Relaxed crystal structures

Ba2Si3O8 (P21), relaxed in r2SCAN:
{"group": "P2_1", "cell": {"a": 12.47, "b": 4.693, "c": 13.992, "beta": 93.49}, "sites": [["Ba", "2a", 0.0819, 0, 0.1107], ["Ba", "2a", 0.083, 0.9547, 0.6112], ["Ba", "2a", 0.356, 0.4678, 0.5308], ["Ba", "2a", 0.3568, 0.4554, 0.0329], ["Si", "2a", 0.1498, 0.0221, 0.3886], ["Si", "2a", 0.1506, 0.9311, 0.8884], ["Si", "2a", 0.2236, 0.4323, 0.7752], ["Si", "2a", 0.224, 0.5289, 0.2758], ["Si", "2a", 0.4715, 0.5256, 0.812], ["Si", "2a", 0.475, 0.5268, 0.3123], ["O", "2a", 0.0293, 0.9531, 0.4153], ["O", "2a", 0.0309, 0.0097, 0.9152], ["O", "2a", 0.1409, 0.6031, 0.8424], ["O", "2a", 0.1469, 0.356, 0.3475], ["O", "2a", 0.184, 0.8576, 0.2898], ["O", "2a", 0.1898, 0.1003, 0.7923], ["O", "2a", 0.213, 0.4494, 0.1659], ["O", "2a", 0.2135, 0.499, 0.6644], ["O", "2a", 0.2352, 0.9539, 0.9787], ["O", "2a", 0.2347, 0.9815, 0.4778], ["O", "2a", 0.3428, 0.49, 0.8272], ["O", "2a", 0.3457, 0.4971, 0.3253], ["O", "2a", 0.4649, 0.9468, 0.5886], ["O", "2a", 0.4657, 0.9443, 0.0901], ["O", "2a", 0.4962, 0.8587, 0.7855], ["O", "2a", 0.4986, 0.3592, 0.7136]]}

Ca2Ge3O8 (C2/m), relaxed in r2SCAN:
{"group": "C2/m", "cell": {"a": 11.143, "b": 5.88, "c": 4.92, "beta": 110.17}, "sites": [["Ca", "4i", 0.7229, 0, 0.6646], ["Ge", "2c", 0, 0, 0.5], ["Ge", "4g", 0, 0.2642, 0], ["O", "8j", 0.0983, 0.2205, 0.3899], ["O", "4i", 0.0972, 0, 0.9031], ["O", "4i", 0.6052, 0, 0.9613]]}

Be2Si3O8 (C2), relaxed in r2SCAN:
{"group": "C2", "cell": {"a": 12.971, "b": 4.677, "c": 10.04, "beta": 91.56}, "sites": [["Be", "4c", 0.3441, 0.25, 0.1816], ["Be", "4c", 0.3424, 0.7502, 0.1869], ["Si", "4c", 0.1435, 0.0607, 0.0862], ["Si", "4c", 0.0528, 0.5605, 0.2212], ["Si", "4c", 0.2312, 0.4353, 0.411], ["O", "4c", 0.135, 0.0001, 0.9279], ["O", "4c", 0.9304, 0.4982, 0.2234], ["O", "4c", 0.2595, 0.0039, 0.1445], ["O", "4c", 0.1129, 0.4989, 0.3618], ["O", "4c", 0.3112, 0.4974, 0.2928], ["O", "4c", 0.1123, 0.3933, 0.104], ["O", "4c", 0.0642, 0.8924, 0.1797], ["O", "4c", 0.2412, 0.1022, 0.4518]]}

Ba2Ge3O8 (P-3), relaxed in r2SCAN:
{"group": "P-3", "cell": {"a": 5.137, "c": 8.872}, "sites": [["Ba", "2d", "2/3", "1/3", 0.3371], ["Ge", "1a", 0, 0, 0], ["Ge", "2d", "1/3", "2/3", 0.1658], ["O", "2d", "1/3", "2/3", 0.3675], ["O", "6g", 0.2837, 0.3112, 0.1249]]}

Sr2Ge3O8 (P-3), relaxed in r2SCAN:
{"group": "P-3", "cell": {"a": 5.038, "c": 8.517}, "sites": [["Sr", "2d", "2/3", "1/3", 0.337], ["Ge", "1a", 0, 0, 0], ["Ge", "2d", "1/3", "2/3", 0.1724], ["O", "2d", "1/3", "2/3", 0.3809], ["O", "6g", 0.2967, 0.3097, 0.1302]]}

Ca2Pb3O8 (C2/m), relaxed in r2SCAN:
{"group": "C2/m", "cell": {"a": 20.344, "b": 3.363, "c": 6.182, "beta": 94.44}, "sites": [["Ca", "4i", 0.2739, 0, 0.7453], ["Pb", "2a", 0, 0, 0], ["Pb", "4i", 0.628, 0, 0.8162], ["O", "4i", 0.5654, 0, 0.1], ["O", "4i", 0.0625, 0, 0.7206], ["O", "4i", 0.1853, 0, -0.0018], ["O", "4i", 0.7024, 0, 0.6067]]}

Be2Ge3O8 (Pmn21), relaxed in r2SCAN:
{"group": "Pmn2_1", "cell": {"a": 2.83, "b": 17.414, "c": 4.532}, "sites": [["Be", "2a", 0, 0.6044, 0.98], ["Be", "2a", 0, 0.5204, 0.376], ["Ge", "2a", 0, 0.3124, 0.0166], ["Ge", "2a", 0, 0.8123, 0.0059], ["Ge", "2a", 0, 0.0627, 0.0083], ["O", "2a", 0, 0.3748, 0.3388], ["O", "2a", 0, 0.6269, 0.3406], ["O", "2a", 0, 0.242, 0.6828], ["O", "2a", 0, 0.7442, 0.6711], ["O", "2a", 0, 0.8855, 0.3266], ["O", "2a", 0, 0.1352, 0.3308], ["O", "2a", 0, 0.9889, 0.6899], ["O", "2a", 0, 0.5083, 0.0204]]}

Be2Ge3O8 (Pmn21), relaxed in r2SCAN:
{"group": "Pmn2_1", "cell": {"a": 2.836, "b": 35.33, "c": 4.462}, "sites": [["Be", "2a", 0, 0.6164, 0.98], ["Be", "2a", 0, 0.5751, 0.38], ["Be", "2a", 0, 0.447, 0.3872], ["Be", "2a", 0, 0.4886, 0.8844], ["Ge", "2a", 0, 0.342, 0.0175], ["Ge", "2a", 0, 0.7197, 0.0061], ["Ge", "2a", 0, 0.2182, 0.0095], ["Ge", "2a", 0, 0.8441, 0.0083], ["Ge", "2a", 0, 0.0936, 0.0088], ["Ge", "2a", 0, 0.9688, 0.0086], ["O", "2a", 0, 0.3731, 0.3386], ["O", "2a", 0, 0.6276, 0.3442], ["O", "2a", 0, 0.3071, 0.6849], ["O", "2a", 0, 0.6858, 0.6734], ["O", "2a", 0, 0.7564, 0.3237], ["O", "2a", 0, 0.2545, 0.3285], ["O", "2a", 0, 0.1808, 0.6972], ["O", "2a", 0, 0.8068, 0.6957], ["O", "2a", 0, 0.8818, 0.3187], ["O", "2a", 0, 0.1312, 0.3192], ["O", "2a", 0, 0.0558, 0.6992], ["O", "2a", 0, 0.931, 0.699], ["O", "2a", 0, 0.0066, 0.3181], ["O", "2a", 0, 0.5703, 0.0199], ["O", "2a", 0, 0.4433, 0.0117], ["O", "2a", 0, 0.4916, 0.5071]]}

Be2Ge3O8 (C2/m), relaxed in r2SCAN:
{"group": "C2/m", "cell": {"a": 18.151, "b": 2.843, "c": 4.462, "beta": 96.93}, "sites": [["Be", "4i", 0.2078, 0, 0.0901], ["Ge", "2a", 0, 0, 0], ["Ge", "4i", 0.623, 0, 0.559], ["O", "4i", 0.548, 0, 0.2158], ["O", "4i", 0.0749, 0, 0.7317], ["O", "4i", 0.6978, 0, 0.8997], ["O", "4i", 0.1705, 0, 0.3896]]}

Be2Ge3O8 (P2/m), relaxed in r2SCAN:
{"group": "P2/m", "cell": {"a": 6.248, "b": 2.837, "c": 13.431, "beta": 95.19}, "sites": [["Be", "2m", 0.7173, 0, 0.1817], ["Be", "2n", 0.0152, 0.5, 0.202], ["Ge", "1a", 0, 0, 0], ["Ge", "1e", 0.5, 0.5, 0], ["Ge", "2n", 0.734, 0.5, 0.3834], ["Ge", "2m", 0.2343, 0, 0.383], ["O", "2n", 0.1967, 0.5, 0.0151], ["O", "2m", 0.9785, 0, 0.1417], ["O", "2m", 0.5393, 0, 0.0913], ["O", "2n", 0.752, 0.5, 0.2415], ["O", "2n", 0.1981, 0.5, 0.2916], ["O", "2m", 0.5371, 0, 0.3718], ["O", "2m", 0.9296, 0, 0.3933], ["O", "2n", 0.7331, 0.5, 0.5255]]}

Be2Ge3O8 (Pmn21), relaxed in r2SCAN:
{"group": "Pmn2_1", "cell": {"a": 2.844, "b": 18.081, "c": 4.455}, "sites": [["Be", "2a", 0, 0.6103, 0.99], ["Be", "2a", 0, 0.4758, 0.2913], ["Ge", "2a", 0, 0.3056, 0.0039], ["Ge", "2a", 0, 0.8172, 0.0054], ["Ge", "2a", 0, 0.061, 0.0055], ["O", "2a", 0, 0.3804, 0.3064], ["O", "2a", 0, 0.2306, 0.6984], ["O", "2a", 0, 0.8913, 0.3138], ["O", "2a", 0, 0.7422, 0.7012], ["O", "2a", 0, 0.1352, 0.3137], ["O", "2a", 0, 0.9868, 0.6972], ["O", "2a", 0, 0.6473, 0.3101], ["O", "2a", 0, 0.5165, 0.9786]]}

Be2Ge3O8 (C2/m), relaxed in r2SCAN:
{"group": "C2/m", "cell": {"a": 54.402, "b": 2.844, "c": 4.449, "beta": 92.3}, "sites": [["Be", "4i", 0.6906, 0, 0.5776], ["Be", "4i", 0.2193, 0, 0.3932], ["Be", "4i", 0.7354, 0, 0.9036], ["Ge", "2a", 0, 0, 0], ["Ge", "4i", 0.5406, 0, 0.5199], ["Ge", "4i", 0.0812, 0, 0.0397], ["Ge", "4i", 0.6217, 0, 0.5595], ["Ge", "4i", 0.1626, 0, 0.078], ["O", "4i", 0.0247, 0, 0.3201], ["O", "4i", 0.5159, 0, 0.8158], ["O", "4i", 0.5653, 0, 0.224], ["O", "4i", 0.0564, 0, 0.7196], ["O", "4i", 0.1059, 0, 0.3596], ["O", "4i", 0.597, 0, 0.8554], ["O", "4i", 0.6467, 0, 0.2682], ["O", "4i", 0.1376, 0, 0.7608], ["O", "4i", 0.1875, 0, 0.3922], ["O", "4i", 0.6782, 0, 0.8914], ["O", "4i", 0.7218, 0, 0.5828], ["O", "4i", 0.2331, 0, 0.0891]]}
